Relaxed structures from a DFT study of the Ti-terminated C49 TiSi2(010) / 8 O atoms per nm² / Si2-terminated C49 TiSi2(010) junction

They can include metastable forms and reference structures, such as a clean host or a free molecule. Learned potentials proposed many of the starting structures, and made any amorphous part.

The stack (O5Si67Ti36), relaxed in r2SCAN under constraints:
108
Lattice="7.9037 0 0 0.0685 7.9546 0 0 0 37" pbc="T T F"
Ti 6.33 0.795 6.5
Ti 3.182 2.386 6.5
Ti 0.034 3.977 6.5
Ti 4.79 5.568 6.5
Ti 1.642 7.159 6.5
Si 3.952 0 7.106
Si 0.804 1.591 7.106
Si 5.56 3.182 7.106
Si 2.412 4.773 7.106
Si 7.168 6.364 7.106
Si 0 0 8.683
Si 4.756 1.591 8.683
Si 1.608 3.182 8.683
Si 6.364 4.773 8.683
Si 3.216 6.364 8.683
Ti 2.378 0.795 9.289
Ti 7.134 2.386 9.289
Ti 3.986 3.977 9.289
Ti 0.838 5.568 9.289
Ti 5.594 7.159 9.289
Si 6.325 0.801 11.265
Si 0.801 1.586 11.293
Si 3.174 2.4 11.256
Si 5.56 3.184 11.302
Si 0.042 3.971 11.292
Si 2.421 4.76 11.316
Si 4.788 5.568 11.297
Si 7.167 6.349 11.309
Si 1.634 7.139 11.28
Si 4.003 7.945 11.282
Ti 4.676 1.58 13.185
Ti 1.664 3.183 13.269
Ti 3.224 6.36 13.275
Ti 7.951 7.914 13.276
Ti 6.373 4.797 13.353
Si 7.16 2.397 13.672
Si 2.243 0.744 13.819
Si 5.631 7.184 13.924
Si 0.78 5.571 14.029
Si 4.149 4.002 14.197
Si 3.96 7.929 15.358
Si 3.048 2.306 15.452
Si 2.411 4.881 15.538
Ti 5.655 2.166 15.664
Si 0.231 7.762 15.888
Si 6.159 5.315 15.958
O 7.189 1.049 16.679
O 7.246 6.442 16.732
O 6.296 3.864 16.873
O 1.508 7.696 16.956
Si 4.158 6.304 17.276
Si 1.873 3.222 17.409
O 5.021 1.712 17.599
Ti 3.042 0.837 17.867
Ti 1.569 5.868 17.871
Ti 7.391 2.578 18.04
Ti 4.431 3.703 17.984
Ti 6.037 7.872 17.976
Si 5.295 5.767 19.776
Si 1.274 1.776 19.894
Si 0.5 4.226 19.889
Si 2.925 4.928 19.914
Si 7.665 6.624 19.883
Si 2.163 7.345 19.948
Si 4.458 0.19 20.05
Si 6.835 1.04 20.072
Si 3.644 2.531 20.054
Si 6.027 3.408 20.054
Ti 2.08 3.373 21.936
Ti 6.861 5.006 21.945
Ti 3.715 6.554 21.931
Ti 0.494 0.194 21.975
Ti 5.234 1.804 22.035
Si 1.336 5.767 22.543
Si 6.085 7.364 22.549
Si 2.861 0.992 22.578
Si 7.621 2.597 22.551
Si 4.467 4.185 22.553
Si 6.818 1 24.141
Si 3.665 2.598 24.149
Si 0.523 4.181 24.131
Si 5.279 5.776 24.132
Si 2.128 7.355 24.144
Ti 4.439 0.2 24.741
Ti 1.29 1.795 24.739
Ti 6.046 3.39 24.74
Ti 2.901 4.979 24.736
Ti 7.655 6.566 24.739
Si 0.488 0.204 26.733
Si 2.866 1 26.741
Si 5.244 1.795 26.733
Si 7.622 2.59 26.741
Si 2.096 3.386 26.733
Si 4.474 4.181 26.741
Si 6.852 4.977 26.733
Si 1.326 5.772 26.741
Si 3.704 6.568 26.733
Si 6.082 7.363 26.741
Ti 6.817 1 28.722
Ti 3.67 2.59 28.722
Ti 0.522 4.181 28.722
Ti 5.278 5.772 28.722
Ti 2.13 7.363 28.722
Si 4.439 0.204 29.328
Si 1.292 1.795 29.328
Si 6.048 3.386 29.328
Si 2.9 4.977 29.328
Si 7.656 6.568 29.328

The stack (O5Si67Ti36), relaxed in r2SCAN under constraints:
108
Lattice="7.9037 0 0 0.0685 7.9546 0 0 0 37" pbc="T T F"
Ti 6.33 0.795 6.5
Ti 3.182 2.386 6.5
Ti 0.034 3.977 6.5
Ti 4.79 5.568 6.5
Ti 1.642 7.159 6.5
Si 3.952 0 7.106
Si 0.804 1.591 7.106
Si 5.56 3.182 7.106
Si 2.412 4.773 7.106
Si 7.168 6.364 7.106
Si 0 0 8.683
Si 4.756 1.591 8.683
Si 1.608 3.182 8.683
Si 6.364 4.773 8.683
Si 3.216 6.364 8.683
Ti 2.378 0.795 9.289
Ti 7.134 2.386 9.289
Ti 3.986 3.977 9.289
Ti 0.838 5.568 9.289
Ti 5.594 7.159 9.289
Si 3.949 0.013 11.33
Si 6.326 0.799 11.27
Si 0.809 1.586 11.3
Si 3.18 2.398 11.296
Si 5.546 3.182 11.306
Si 7.936 3.967 11.28
Si 2.414 4.773 11.342
Si 4.785 5.569 11.297
Si 7.157 6.348 11.281
Si 1.652 7.156 11.283
Ti 7.953 7.915 13.202
Ti 4.74 1.631 13.273
Ti 1.621 3.206 13.284
Ti 6.371 4.697 13.252
Ti 3.202 6.435 13.365
Si 5.674 7.041 13.844
Si 7.14 2.255 13.938
Si 0.825 5.608 13.973
Si 2.24 0.838 14.071
Si 4.057 4.127 14.347
Si 4.094 0.036 15.402
Si 6.601 0.528 15.425
Si 0.077 3.868 15.396
Si 2.868 2.452 15.676
Si 5.731 4.469 16.054
Ti 2.231 5.077 16.101
O 7.015 0.554 17.033
O 6.157 5.748 17.052
O 5.34 3.333 17.189
O 1.195 6.508 17.171
O 3.547 5.324 17.426
Si 3.631 0.892 17.608
Si 0.858 3.067 17.553
Ti 1.15 0.301 18.084
Ti 7.87 5.397 18.112
Ti 6.207 1.934 18.224
Ti 3.407 3.449 18.175
Ti 4.748 6.555 18.233
Si 2.291 1.948 20.137
Si 7.06 3.572 20.149
Si 1.563 4.37 20.14
Si 3.095 7.49 20.137
Si 5.438 0.338 20.19
Si 7.805 1.172 20.217
Si 6.3 5.935 20.249
Si 0.734 6.753 20.223
Si 4.704 2.72 20.276
Si 3.954 5.11 20.28
Ti 3.857 1.138 22.183
Ti 0.734 2.769 22.164
Ti 2.333 5.934 22.22
Ti 7.09 7.53 22.238
Ti 5.494 4.342 22.251
Si 1.49 0.371 22.806
Si 6.252 1.955 22.793
Si 3.105 3.542 22.801
Si 7.87 5.139 22.805
Si 4.708 6.727 22.797
Si 5.446 0.365 24.38
Si 2.3 1.957 24.385
Si 7.059 3.544 24.384
Si 3.907 5.139 24.386
Si 0.761 6.73 24.39
Ti 7.827 1.163 24.985
Ti 4.677 2.748 24.984
Ti 1.533 4.341 24.985
Ti 6.286 5.933 24.99
Ti 3.138 7.525 24.985
Si 1.496 0.365 26.988
Si 3.874 1.16 26.98
Si 6.252 1.956 26.988
Si 0.726 2.751 26.98
Si 3.104 3.547 26.988
Si 5.482 4.342 26.98
Si 7.86 5.138 26.988
Si 2.334 5.933 26.98
Si 4.712 6.729 26.988
Si 7.09 7.524 26.98
Ti 5.448 0.365 28.968
Ti 2.3 1.956 28.968
Ti 7.056 3.547 28.968
Ti 3.908 5.138 28.968
Ti 0.76 6.729 28.968
Si 7.826 1.16 29.574
Si 4.678 2.751 29.574
Si 1.53 4.342 29.574
Si 6.286 5.933 29.574
Si 3.138 7.524 29.574

The stack (O5Si65Ti35), relaxed in r2SCAN under constraints:
105
Lattice="7.9037 0 0 0.0685 7.9546 0 0 0 37" pbc="T T F"
Ti 6.33 0.795 6.5
Ti 3.182 2.386 6.5
Ti 0.034 3.977 6.5
Ti 4.79 5.568 6.5
Ti 1.642 7.159 6.5
Si 3.952 0 7.106
Si 0.804 1.591 7.106
Si 5.56 3.182 7.106
Si 2.412 4.773 7.106
Si 7.168 6.364 7.106
Si 0 0 8.683
Si 4.756 1.591 8.683
Si 1.608 3.182 8.683
Si 6.364 4.773 8.683
Si 3.216 6.364 8.683
Ti 2.378 0.795 9.289
Ti 7.134 2.386 9.289
Ti 3.986 3.977 9.289
Ti 0.838 5.568 9.289
Ti 5.594 7.159 9.289
Si 3.954 0.018 11.33
Si 6.33 0.793 11.314
Si 0.808 1.584 11.341
Si 3.176 2.378 11.31
Si 5.548 3.174 11.307
Si 0.048 3.966 11.276
Si 2.405 4.76 11.291
Si 4.785 5.57 11.271
Si 7.176 6.375 11.293
Si 1.637 7.166 11.29
Ti 6.356 4.786 13.24
Ti 7.897 0.034 13.277
Ti 4.76 1.578 13.341
Ti 1.589 3.157 13.269
Ti 3.189 6.329 13.251
Si 3.989 3.959 13.677
Si 0.812 5.592 13.651
Si 5.601 7.095 13.937
Si 7.124 2.485 13.955
Si 2.545 0.729 14.435
Si 6.429 0.655 15.483
Si 0.768 1.7 15.597
Si 6.105 4.93 15.722
Si 3.053 5.758 15.66
Si 4.231 1.328 16.174
O 2.435 4.391 16.48
O 4.602 5.614 16.459
O 5.908 3.615 16.745
O 7.155 5.817 16.687
O 2.152 6.754 16.68
Ti 2.255 0.526 17.537
Ti 4.052 3.715 17.486
Ti 6.974 2.165 17.577
Ti 0.951 5.51 17.62
Ti 5.726 7.095 17.557
Si 0.767 1.416 19.519
Si 3.149 2.205 19.508
Si 0.034 3.793 19.471
Si 4.011 7.766 19.492
Si 6.317 0.618 19.561
Si 5.529 2.969 19.63
Si 2.422 4.598 19.618
Si 4.81 5.385 19.554
Si 7.173 6.212 19.63
Si 1.617 7.001 19.652
Ti 4.724 1.406 21.573
Ti 1.585 3.006 21.558
Ti 6.353 4.596 21.584
Ti 3.222 6.19 21.587
Ti 7.96 7.787 21.61
Si 2.359 0.621 22.159
Si 7.112 2.21 22.155
Si 3.97 3.796 22.166
Si 0.832 5.394 22.165
Si 5.586 6.983 22.161
Si 6.314 0.621 23.749
Si 3.165 2.209 23.746
Si 7.921 3.8 23.741
Si 4.776 5.393 23.747
Si 1.63 6.984 23.753
Ti 0.79 1.417 24.35
Ti 5.544 3.006 24.353
Ti 2.398 4.594 24.351
Ti 7.154 6.187 24.354
Ti 4.006 7.78 24.351
Si 4.74 1.415 26.344
Si 1.593 3.006 26.344
Si 6.349 4.596 26.344
Si 3.201 6.187 26.344
Si 7.957 7.778 26.344
Si 2.362 0.619 26.352
Si 7.118 2.21 26.352
Si 3.971 3.801 26.352
Si 0.823 5.392 26.352
Si 5.579 6.983 26.352
Ti 6.314 0.619 28.332
Ti 3.167 2.21 28.332
Ti 7.922 3.801 28.332
Ti 4.775 5.392 28.332
Ti 1.627 6.983 28.332
Si 0.789 1.415 28.939
Si 5.545 3.006 28.939
Si 2.397 4.596 28.939
Si 7.153 6.187 28.939
Si 4.005 7.778 28.939

The stack (O5Si65Ti35), relaxed in r2SCAN under constraints:
105
Lattice="7.9037 0 0 0.0685 7.9546 0 0 0 37" pbc="T T F"
Ti 6.33 0.795 6.5
Ti 3.182 2.386 6.5
Ti 0.034 3.977 6.5
Ti 4.79 5.568 6.5
Ti 1.642 7.159 6.5
Si 3.952 0 7.106
Si 0.804 1.591 7.106
Si 5.56 3.182 7.106
Si 2.412 4.773 7.106
Si 7.168 6.364 7.106
Si 0 0 8.683
Si 4.756 1.591 8.683
Si 1.608 3.182 8.683
Si 6.364 4.773 8.683
Si 3.216 6.364 8.683
Ti 2.378 0.795 9.289
Ti 7.134 2.386 9.289
Ti 3.986 3.977 9.289
Ti 0.838 5.568 9.289
Ti 5.594 7.159 9.289
Si 6.332 0.804 11.283
Si 0.806 1.596 11.322
Si 3.189 2.396 11.305
Si 5.558 3.187 11.294
Si 0.05 3.982 11.293
Si 2.407 4.771 11.346
Si 4.785 5.578 11.306
Si 7.168 6.357 11.338
Si 1.639 7.15 11.311
Si 4.024 7.95 11.325
Ti 4.743 1.609 13.239
Ti 7.886 0.035 13.304
Ti 1.65 3.187 13.301
Ti 6.367 4.773 13.251
Ti 3.24 6.371 13.271
Si 7.141 2.404 13.589
Si 2.376 0.747 13.974
Si 4.052 4.066 14.099
Si 5.576 7.107 14.051
Si 0.627 5.267 14.702
Si 3.463 2.246 15.473
Si 0.074 0.596 15.715
Si 3.93 6.111 15.75
Si 6.373 5.287 15.951
Si 1.584 3.55 16.1
O 0.65 2.115 16.493
O 6.545 0.783 16.601
O 5.969 3.8 16.705
O 3.737 7.439 16.806
O 1.044 7.608 16.766
Ti 2.414 0.787 17.541
Ti 4.048 3.957 17.477
Ti 0.853 5.754 17.481
Ti 5.556 7.417 17.604
Ti 6.852 2.414 17.682
Si 3.136 2.474 19.494
Si 7.92 4.079 19.493
Si 2.407 4.877 19.459
Si 4.768 5.656 19.501
Si 7.159 6.456 19.509
Si 0.757 1.666 19.609
Si 1.641 7.242 19.62
Si 3.926 0.125 19.664
Si 6.272 0.889 19.689
Si 5.486 3.263 19.668
Ti 7.883 0.091 21.619
Ti 4.708 1.693 21.631
Ti 1.574 3.28 21.552
Ti 6.343 4.891 21.562
Ti 3.192 6.445 21.583
Si 2.343 0.894 22.185
Si 7.102 2.487 22.172
Si 3.952 4.077 22.167
Si 0.818 5.661 22.156
Si 5.566 7.258 22.179
Si 7.911 4.077 23.745
Si 6.3 0.895 23.766
Si 3.147 2.491 23.763
Si 4.76 5.665 23.753
Si 1.611 7.252 23.76
Ti 3.921 0.098 24.363
Ti 0.772 1.691 24.364
Ti 5.53 3.284 24.359
Ti 2.381 4.871 24.362
Ti 7.139 6.46 24.36
Si 7.873 0.1 26.355
Si 2.347 0.895 26.363
Si 4.725 1.691 26.355
Si 7.103 2.486 26.363
Si 1.577 3.282 26.355
Si 3.955 4.077 26.363
Si 6.333 4.873 26.355
Si 0.808 5.668 26.363
Si 3.185 6.464 26.355
Si 5.563 7.259 26.363
Ti 6.299 0.895 28.343
Ti 3.151 2.486 28.343
Ti 7.907 4.077 28.343
Ti 4.759 5.668 28.343
Ti 1.612 7.259 28.343
Si 3.921 0.1 28.949
Si 0.773 1.691 28.949
Si 5.529 3.282 28.949
Si 2.381 4.873 28.949
Si 7.137 6.464 28.949

The stack (O5Si69Ti37), relaxed in r2SCAN under constraints:
111
Lattice="7.9037 0 0 0.0685 7.9546 0 0 0 37" pbc="T T F"
Ti 6.33 0.795 6.5
Ti 3.182 2.386 6.5
Ti 0.034 3.977 6.5
Ti 4.79 5.568 6.5
Ti 1.642 7.159 6.5
Si 3.952 0 7.106
Si 0.804 1.591 7.106
Si 5.56 3.182 7.106
Si 2.412 4.773 7.106
Si 7.168 6.364 7.106
Si 0 0 8.683
Si 4.756 1.591 8.683
Si 1.608 3.182 8.683
Si 6.364 4.773 8.683
Si 3.216 6.364 8.683
Ti 2.378 0.795 9.289
Ti 7.134 2.386 9.289
Ti 3.986 3.977 9.289
Ti 0.838 5.568 9.289
Ti 5.594 7.159 9.289
Si 6.33 0.803 11.263
Si 0.811 1.595 11.29
Si 3.177 2.379 11.269
Si 5.557 3.181 11.281
Si 7.934 3.98 11.266
Si 2.41 4.773 11.293
Si 4.791 5.565 11.264
Si 7.171 6.373 11.29
Si 1.653 7.162 11.272
Si 4.02 7.949 11.294
Ti 4.766 1.565 13.234
Ti 0.01 0 13.263
Ti 1.6 3.202 13.283
Ti 6.36 4.78 13.27
Ti 3.218 6.357 13.275
Si 7.157 2.383 13.88
Si 3.956 3.893 13.9
Si 0.835 5.606 13.948
Si 5.632 7.185 13.903
Si 2.35 0.839 14.023
Si 4.792 5.534 15.31
Si 6.455 0.843 15.472
Si 7.915 3.986 15.46
Si 1.537 7.247 15.528
Si 3.022 2.402 15.603
Ti 5.493 3.159 15.968
Ti 4.015 0.032 16.054
Ti 2.415 4.901 16.067
Ti 7.075 6.387 16.183
O 2.281 2.881 17.172
O 5.403 6.971 17.497
O 3.122 0.36 17.779
O 5.049 3.366 17.811
O 3.13 5.377 17.789
Si 0.045 0.576 17.941
Si 0.903 2.759 18.241
Si 7.835 4.894 18.248
Ti 5.007 5.189 18.432
Ti 3.825 2.03 18.468
Ti 2.087 6.883 18.47
Si 5.769 0.283 18.551
Si 1.941 2.885 20.448
Si 6.678 4.508 20.471
Si 1.136 5.351 20.479
Si 0.429 7.753 20.46
Si 2.722 0.539 20.635
Si 7.419 2.132 20.575
Si 4.292 3.741 20.593
Si 3.534 6.128 20.573
Si 5.884 6.895 20.582
Si 5.063 1.375 20.666
Ti 1.108 1.365 22.539
Ti 2.701 4.526 22.526
Ti 7.487 6.134 22.501
Ti 5.879 2.956 22.602
Ti 4.341 7.713 22.591
Si 1.946 6.929 23.142
Si 6.656 0.56 23.177
Si 3.492 2.151 23.17
Si 0.338 3.747 23.161
Si 5.103 5.331 23.166
Si 2.682 0.559 24.745
Si 4.292 3.742 24.746
Si 1.15 5.338 24.735
Si 5.91 6.922 24.75
Si 7.448 2.155 24.753
Ti 5.066 1.355 25.344
Ti 1.918 2.948 25.345
Ti 6.676 4.541 25.341
Ti 3.525 6.13 25.337
Ti 0.381 7.718 25.345
Si 6.64 0.561 27.344
Si 1.115 1.356 27.336
Si 3.492 2.152 27.344
Si 5.87 2.947 27.336
Si 0.345 3.743 27.344
Si 2.723 4.538 27.336
Si 5.101 5.334 27.344
Si 7.479 6.129 27.336
Si 1.953 6.925 27.344
Si 4.331 7.72 27.336
Ti 2.688 0.561 29.324
Ti 7.444 2.152 29.324
Ti 4.297 3.743 29.324
Ti 1.149 5.334 29.324
Ti 5.905 6.925 29.324
Si 5.066 1.356 29.93
Si 1.919 2.947 29.93
Si 6.674 4.538 29.93
Si 3.527 6.129 29.93
Si 0.379 7.72 29.93

The stack (O5Si63Ti34), relaxed in r2SCAN under constraints:
102
Lattice="7.9037 0 0 0.0685 7.9546 0 0 0 37" pbc="T T F"
Ti 6.33 0.795 6.5
Ti 3.182 2.386 6.5
Ti 0.034 3.977 6.5
Ti 4.79 5.568 6.5
Ti 1.642 7.159 6.5
Si 3.952 0 7.106
Si 0.804 1.591 7.106
Si 5.56 3.182 7.106
Si 2.412 4.773 7.106
Si 7.168 6.364 7.106
Si 0 0 8.683
Si 4.756 1.591 8.683
Si 1.608 3.182 8.683
Si 6.364 4.773 8.683
Si 3.216 6.364 8.683
Ti 2.378 0.795 9.289
Ti 7.134 2.386 9.289
Ti 3.986 3.977 9.289
Ti 0.838 5.568 9.289
Ti 5.594 7.159 9.289
Si 6.331 0.794 11.263
Si 0.802 1.595 11.323
Si 3.178 2.386 11.284
Si 5.558 3.183 11.282
Si 7.934 3.982 11.309
Si 4.79 5.584 11.29
Si 7.173 6.362 11.304
Si 1.646 7.153 11.326
Si 4.009 7.947 11.327
Si 2.411 4.776 11.359
Ti 4.699 1.61 13.211
Ti 6.326 4.785 13.248
Ti 0.116 7.942 13.248
Ti 1.563 3.178 13.381
Ti 3.304 6.383 13.421
Si 3.95 3.959 13.658
Si 5.694 7.293 13.848
Si 7.066 2.313 13.859
Si 2.326 0.805 14.201
Si 0.798 5.519 14.289
O 0.923 4.157 15.348
O 6.21 4.815 15.409
Si 3.358 2.513 15.548
O 6.995 2.127 15.556
O 5.889 7.465 15.571
O 3.957 6.041 15.701
Si 1.231 7.346 15.834
Si 5.544 6.013 16.303
Ti 3.735 0.067 16.431
Ti 0.897 1.974 16.368
Ti 5.689 3.193 16.437
Ti 2.431 4.95 16.397
Si 7.845 0.168 18.286
Si 0.754 5.742 18.349
Si 2.319 0.986 18.432
Si 4.716 1.728 18.394
Si 1.578 3.378 18.441
Si 3.954 4.134 18.426
Si 6.299 4.921 18.44
Si 7.125 2.543 18.5
Si 3.113 6.541 18.515
Si 5.492 7.284 18.458
Ti 6.287 0.945 20.434
Ti 3.144 2.557 20.424
Ti 4.755 5.727 20.44
Ti 1.559 7.33 20.407
Ti 7.903 4.147 20.455
Si 3.893 0.16 21.012
Si 0.758 1.759 21.026
Si 5.524 3.339 21.021
Si 2.367 4.946 21.015
Si 7.121 6.527 21.046
Si 7.855 0.169 22.613
Si 4.708 1.75 22.598
Si 1.563 3.349 22.606
Si 6.316 4.932 22.619
Si 3.163 6.531 22.606
Ti 2.329 0.961 23.209
Ti 7.085 2.551 23.21
Ti 3.939 4.143 23.208
Ti 0.789 5.733 23.21
Ti 5.542 7.32 23.211
Si 3.903 0.163 25.211
Si 6.281 0.959 25.203
Si 0.755 1.754 25.211
Si 3.133 2.55 25.203
Si 5.511 3.345 25.211
Si 7.889 4.141 25.203
Si 2.363 4.936 25.211
Si 4.741 5.731 25.203
Si 7.119 6.527 25.211
Si 1.593 7.322 25.203
Ti 7.854 0.163 27.191
Ti 4.707 1.754 27.191
Ti 1.559 3.345 27.191
Ti 6.315 4.936 27.191
Ti 3.167 6.527 27.191
Si 2.329 0.959 27.797
Si 7.085 2.55 27.797
Si 3.937 4.141 27.797
Si 0.789 5.731 27.797
Si 5.545 7.322 27.797

The stack (O5Si69Ti37, net moment 7 μB), relaxed in r2SCAN under constraints:
111
Lattice="7.9037 0 0 0.0685 7.9546 0 0 0 37" pbc="T T F"
Ti 6.33 0.795 6.5
Ti 3.182 2.386 6.5
Ti 0.034 3.977 6.5
Ti 4.79 5.568 6.5
Ti 1.642 7.159 6.5
Si 3.952 0 7.106
Si 0.804 1.591 7.106
Si 5.56 3.182 7.106
Si 2.412 4.773 7.106
Si 7.168 6.364 7.106
Si 0 0 8.683
Si 4.756 1.591 8.683
Si 1.608 3.182 8.683
Si 6.364 4.773 8.683
Si 3.216 6.364 8.683
Ti 2.378 0.795 9.289
Ti 7.134 2.386 9.289
Ti 3.986 3.977 9.289
Ti 0.838 5.568 9.289
Ti 5.594 7.159 9.289
Si 6.33 0.803 11.268
Si 0.81 1.595 11.292
Si 3.176 2.378 11.275
Si 5.557 3.181 11.285
Si 7.935 3.98 11.272
Si 2.41 4.773 11.297
Si 4.792 5.565 11.27
Si 7.171 6.372 11.294
Si 1.653 7.162 11.278
Si 4.02 7.95 11.296
Ti 4.766 1.566 13.232
Ti 0.01 -0.001 13.261
Ti 1.601 3.201 13.281
Ti 6.36 4.781 13.268
Ti 3.218 6.357 13.271
Si 7.157 2.382 13.884
Si 3.955 3.892 13.904
Si 5.632 7.186 13.91
Si 2.349 0.838 14.027
Si 0.836 5.607 13.953
Si 4.791 5.534 15.313
Si 6.458 0.843 15.478
Si 7.915 3.986 15.462
Si 1.538 7.246 15.533
Si 3.022 2.401 15.605
Ti 5.494 3.158 15.972
Ti 4.015 0.031 16.057
Ti 2.414 4.9 16.072
Ti 7.075 6.386 16.184
O 2.28 2.88 17.173
O 5.402 6.971 17.499
O 3.122 0.36 17.781
O 5.047 3.364 17.813
O 3.128 5.374 17.794
Si 0.04 0.577 17.921
Si 0.9 2.755 18.243
Si 7.835 4.893 18.245
Ti 5.006 5.187 18.432
Ti 3.821 2.031 18.471
Ti 2.082 6.882 18.465
Si 5.769 0.282 18.554
Si 1.941 2.886 20.449
Si 6.677 4.508 20.471
Si 1.135 5.35 20.477
Si 0.427 7.753 20.455
Si 2.72 0.54 20.635
Si 7.42 2.132 20.571
Si 4.292 3.742 20.594
Si 3.532 6.13 20.572
Si 5.883 6.895 20.582
Si 5.062 1.375 20.666
Ti 1.108 1.365 22.538
Ti 2.702 4.527 22.526
Ti 7.488 6.134 22.5
Ti 5.88 2.956 22.601
Ti 4.341 7.714 22.589
Si 1.946 6.93 23.141
Si 6.656 0.56 23.176
Si 3.492 2.151 23.168
Si 0.339 3.748 23.161
Si 5.103 5.332 23.165
Si 2.682 0.56 24.744
Si 4.292 3.742 24.745
Si 1.15 5.338 24.735
Si 5.91 6.922 24.749
Si 7.448 2.155 24.753
Ti 5.066 1.355 25.344
Ti 1.918 2.948 25.345
Ti 6.676 4.542 25.341
Ti 3.525 6.13 25.337
Ti 0.381 7.718 25.346
Si 6.64 0.561 27.344
Si 1.115 1.356 27.336
Si 3.492 2.152 27.344
Si 5.87 2.947 27.336
Si 0.345 3.743 27.344
Si 2.723 4.538 27.336
Si 5.101 5.334 27.344
Si 7.479 6.129 27.336
Si 1.953 6.925 27.344
Si 4.331 7.72 27.336
Ti 2.688 0.561 29.324
Ti 7.444 2.152 29.324
Ti 4.297 3.743 29.324
Ti 1.149 5.334 29.324
Ti 5.905 6.925 29.324
Si 5.066 1.356 29.93
Si 1.919 2.947 29.93
Si 6.674 4.538 29.93
Si 3.527 6.129 29.93
Si 0.379 7.72 29.93

The stack (O5Si67Ti36, net moment 7.2 μB), relaxed in r2SCAN under constraints:
108
Lattice="7.9037 0 0 0.0685 7.9546 0 0 0 37" pbc="T T F"
Ti 6.33 0.795 6.5
Ti 3.182 2.386 6.5
Ti 0.034 3.977 6.5
Ti 4.79 5.568 6.5
Ti 1.642 7.159 6.5
Si 3.952 0 7.106
Si 0.804 1.591 7.106
Si 5.56 3.182 7.106
Si 2.412 4.773 7.106
Si 7.168 6.364 7.106
Si 0 0 8.683
Si 4.756 1.591 8.683
Si 1.608 3.182 8.683
Si 6.364 4.773 8.683
Si 3.216 6.364 8.683
Ti 2.378 0.795 9.289
Ti 7.134 2.386 9.289
Ti 3.986 3.977 9.289
Ti 0.838 5.568 9.289
Ti 5.594 7.159 9.289
Si 3.951 0.005 11.315
Si 6.328 0.807 11.272
Si 0.8 1.588 11.302
Si 3.174 2.389 11.291
Si 5.559 3.188 11.316
Si 0.04 3.978 11.297
Si 2.411 4.765 11.316
Si 4.802 5.569 11.282
Si 7.176 6.375 11.279
Si 1.648 7.154 11.278
Ti 7.875 0.027 13.203
Ti 4.714 1.596 13.272
Ti 1.618 3.124 13.304
Ti 6.4 4.876 13.297
Ti 3.238 6.294 13.273
Si 0.811 5.583 13.854
Si 5.578 7.136 13.947
Si 2.375 0.618 14.02
Si 7.076 2.573 13.967
Si 4.168 3.982 14.1
Si 6.2 0.904 15.34
Si 0.67 1.421 15.391
Si 2.45 4.905 15.363
Si 3.226 2.327 15.53
Si 6.535 5.431 15.983
Ti 4.027 7.699 15.96
O 5.13 6.067 16.86
O 7.621 6.43 16.878
O 6.623 4.096 16.981
O 0.722 1.327 17.056
O 2.667 7.358 17.227
Si 5.183 1.635 17.512
Si 2.28 3.869 17.501
Ti 2.644 1.302 18.007
Ti 4.811 4.28 18.037
Ti 1.357 6.215 17.994
Ti 7.657 2.797 18.053
Ti 6.263 7.369 18.066
Si 4.475 0.378 19.996
Si 6.879 1.175 20.026
Si 3.726 2.799 20.023
Si 0.57 4.419 20.008
Si 2.988 5.22 19.979
Si 1.326 2.036 20.111
Si 6.125 3.562 20.111
Si 5.36 5.95 20.057
Si 7.727 6.784 20.104
Si 2.147 7.608 20.111
Ti 5.291 1.98 22.037
Ti 2.156 3.621 22.026
Ti 0.544 0.413 22.099
Ti 6.915 5.177 22.089
Ti 3.759 6.78 22.062
Si 4.53 4.384 22.648
Si 6.134 7.568 22.649
Si 2.92 1.214 22.659
Si 7.678 2.798 22.651
Si 1.388 5.984 22.657
Si 6.87 1.208 24.236
Si 3.725 2.802 24.236
Si 0.578 4.39 24.235
Si 5.333 5.98 24.233
Si 2.186 7.573 24.242
Ti 4.493 0.414 24.833
Ti 1.348 2.007 24.834
Ti 6.101 3.592 24.833
Ti 2.956 5.186 24.832
Ti 7.711 6.776 24.838
Si 0.542 0.414 26.828
Si 2.92 1.209 26.836
Si 5.298 2.004 26.828
Si 7.676 2.8 26.836
Si 2.15 3.595 26.828
Si 4.528 4.391 26.836
Si 6.906 5.186 26.828
Si 1.38 5.982 26.836
Si 3.758 6.777 26.828
Si 6.136 7.573 26.836
Ti 6.872 1.209 28.816
Ti 3.724 2.8 28.816
Ti 0.576 4.391 28.816
Ti 5.332 5.982 28.816
Ti 2.184 7.573 28.816
Si 4.494 0.414 29.422
Si 1.346 2.004 29.422
Si 6.102 3.595 29.422
Si 2.954 5.186 29.422
Si 7.71 6.777 29.422
